Relaxed structures: P63/mmc Pm(0001) on Pm-3m NdCd(111)

9 cells of Pm(0001) on 4 of NdCd(111), with [2-1-10] along [10-1]; the film is strained by −1.5% and −1.5% in the plane and +2.2% along its normal. The learned potential PET-MAD placed the film on the substrate, for up to three pairs of terminations. DFT then relaxed up to 6 Å on each side of the interface, with the rest of the substrate held and the rest of the film rigid, and the same atoms of each slab alone.

The interface (Cd24Nd24Pm36), relaxed in r2SCAN+rVV10:
84
Lattice="10.8122 0 0 -5.4061 9.3636 0 0 0 38.4" pbc="T T F"
Nd 2.694 4.669 7.446
Nd 8.1 4.669 7.446
Nd -0.009 9.351 7.446
Nd 5.397 9.351 7.446
Cd -0.008 3.112 8.532
Cd 5.398 3.112 8.532
Cd -2.711 7.794 8.532
Cd 2.695 7.794 8.532
Nd 2.696 1.553 9.61
Nd 8.102 1.553 9.61
Nd -0.007 6.235 9.61
Nd 5.399 6.235 9.61
Cd 2.7 4.681 10.709
Cd 8.106 4.681 10.709
Cd -0.003 9.363 10.709
Cd 5.403 9.363 10.709
Nd -0.003 3.118 11.923
Nd 5.404 3.118 11.923
Nd -2.705 7.8 11.923
Nd 2.701 7.8 11.923
Cd 2.703 1.561 13.083
Cd 8.109 1.561 13.083
Cd 0 6.242 13.083
Cd 5.406 6.242 13.083
Nd 0 0 14.186
Nd 5.406 0 14.186
Nd -2.703 4.682 14.186
Nd 2.703 4.682 14.186
Cd 5.379 3.107 15.124
Cd -2.707 7.845 15.127
Cd 0.058 3.088 15.169
Cd 2.709 7.8 15.44
Nd 2.724 1.561 16.305
Nd 8.114 1.636 16.296
Nd -0.063 6.206 16.283
Nd 5.477 6.202 16.296
Cd 2.693 4.81 17.539
Cd 0.128 9.29 17.596
Cd 5.315 9.316 17.552
Nd 5.403 3.127 18.383
Nd -2.7 7.82 18.396
Nd 0.075 3.083 18.452
Cd -2.658 4.668 18.462
Nd 2.754 7.795 18.956
Cd 2.778 1.52 19.39
Cd 8.136 1.748 19.51
Cd -0.141 6.147 19.487
Cd 5.622 6.137 19.524
Pm 0.558 0.299 21.127
Pm 5.014 0.288 21.104
Pm 2.786 4.094 21.103
Pm 6.352 3.653 21.808
Pm -0.784 3.613 21.876
Pm -2.659 6.836 21.853
Pm 0.993 6.769 22.232
Pm 8.186 0.455 22.271
Pm 4.479 6.821 22.262
Pm 2.787 1.568 24.231
Pm 6.288 1.597 24.748
Pm 1.027 4.621 24.742
Pm -2.643 4.711 24.662
Pm -0.868 7.903 24.74
Pm -0.741 1.577 24.755
Pm 4.561 4.631 24.753
Pm -4.403 7.884 24.762
Pm 2.755 7.81 25.041
Pm 1.017 0.52 27.725
Pm 4.621 0.52 27.725
Pm 8.225 0.52 27.725
Pm -0.785 3.642 27.725
Pm 2.819 3.642 27.725
Pm 6.423 3.642 27.725
Pm -2.587 6.763 27.725
Pm 1.017 6.763 27.725
Pm 4.621 6.763 27.725
Pm 1.015 2.599 30.703
Pm 4.619 2.599 30.703
Pm 8.223 2.599 30.703
Pm -0.787 5.72 30.703
Pm 2.817 5.72 30.703
Pm 6.421 5.72 30.703
Pm -2.589 8.842 30.703
Pm 1.015 8.842 30.703
Pm 4.619 8.842 30.703

The strained slab of P63/mmc Pm(0001) alone (Pm36), relaxed in r2SCAN+rVV10:
36
Lattice="10.8122 0 0 -5.4061 9.3636 0 0 0 22.4" pbc="T T F"
Pm 8.546 0.681 6.921
Pm 3.139 3.806 6.934
Pm 1.368 6.897 6.944
Pm 1.37 0.66 6.97
Pm 4.99 0.675 7.004
Pm -0.433 3.802 6.971
Pm 6.786 3.781 6.991
Pm -2.266 6.923 6.969
Pm 4.981 6.923 6.955
Pm -0.524 1.751 9.772
Pm 3.083 1.769 9.776
Pm 6.704 1.763 9.829
Pm -2.323 4.886 9.796
Pm 1.297 4.879 9.805
Pm 4.874 4.878 9.775
Pm -4.123 8.007 9.815
Pm -0.521 7.991 9.786
Pm 3.08 8.005 9.764
Pm 1.278 0.728 12.817
Pm 4.882 0.728 12.817
Pm 8.486 0.728 12.817
Pm -0.524 3.849 12.817
Pm 3.08 3.849 12.817
Pm 6.684 3.849 12.817
Pm -2.326 6.97 12.817
Pm 1.278 6.97 12.817
Pm 4.882 6.97 12.817
Pm 1.276 2.807 15.794
Pm 4.881 2.807 15.794
Pm 8.485 2.807 15.794
Pm -0.525 5.928 15.794
Pm 3.079 5.928 15.794
Pm 6.683 5.928 15.794
Pm -2.327 9.049 15.794
Pm 1.277 9.049 15.794
Pm 4.881 9.049 15.794

The interface (Cd24Nd24Pm36), relaxed in r2SCAN+rVV10:
84
Lattice="10.8122 0 0 -5.4061 9.3636 0 0 0 38.4" pbc="T T F"
Cd -0.003 3.111 7.5
Cd 5.403 3.111 7.5
Cd -2.707 7.793 7.5
Cd 2.7 7.793 7.5
Nd 2.697 1.55 8.329
Nd 8.103 1.55 8.329
Nd -0.006 6.232 8.329
Nd 5.4 6.232 8.329
Cd 2.694 4.673 9.276
Cd 8.101 4.673 9.276
Cd -0.009 9.355 9.276
Cd 5.397 9.355 9.276
Nd -0.005 3.118 10.675
Nd 5.401 3.118 10.675
Nd -2.708 7.8 10.675
Nd 2.698 7.8 10.675
Cd 2.702 1.562 11.692
Cd 8.108 1.562 11.692
Cd -0.001 6.244 11.692
Cd 5.405 6.244 11.692
Nd 0 0 12.929
Nd 5.406 0 12.929
Nd -2.703 4.682 12.929
Nd 2.703 4.682 12.929
Cd 0 3.121 14.033
Cd 5.406 3.121 14.033
Cd -2.703 7.803 14.033
Cd 2.703 7.803 14.033
Nd 2.694 1.544 15.136
Nd 8.139 1.546 15.146
Nd 5.407 6.27 15.142
Nd -0.022 6.215 15.168
Cd 5.412 0.002 16.01
Cd 2.726 4.663 16.03
Cd 0.067 0.037 16.092
Cd 8.023 4.641 16.072
Nd 2.585 7.735 17.273
Nd 5.392 3.084 17.356
Nd -0.033 3.258 17.366
Nd -2.583 7.71 17.36
Cd 5.467 6.239 18.521
Cd 2.436 1.42 18.554
Cd 8.145 1.586 18.556
Nd 5.366 0.133 19.107
Nd 2.822 4.574 19.124
Cd 0.132 6.313 19.116
Nd 5.194 9.226 19.134
Nd -2.578 4.734 19.297
Pm 3.014 7.955 21.24
Pm -0.298 2.127 21.294
Pm -3.696 7.975 21.308
Pm 3.237 1.822 21.64
Pm 7.041 1.867 21.63
Pm 5.2 5.041 21.576
Pm 1.296 4.977 21.848
Pm -0.367 7.929 21.914
Pm -2.153 4.964 22.417
Pm 4.953 9.136 24.112
Pm 3.17 6.043 24.517
Pm 1.345 2.877 24.577
Pm 5.006 2.93 24.557
Pm -2.286 9.088 24.596
Pm 1.366 9.149 24.634
Pm 6.672 6.086 24.747
Pm 8.598 2.781 24.785
Pm -0.338 6.029 24.866
Pm -0.471 1.843 27.619
Pm 3.133 1.843 27.619
Pm 6.737 1.843 27.619
Pm -2.273 4.964 27.619
Pm 1.331 4.964 27.619
Pm 4.936 4.964 27.619
Pm -4.075 8.085 27.619
Pm -0.471 8.085 27.619
Pm 3.133 8.085 27.619
Pm 1.33 0.8 30.597
Pm 4.934 0.8 30.597
Pm 8.538 0.8 30.597
Pm -0.472 3.922 30.597
Pm 3.132 3.922 30.597
Pm 6.736 3.922 30.597
Pm -2.274 7.043 30.597
Pm 1.33 7.043 30.597
Pm 4.934 7.043 30.597
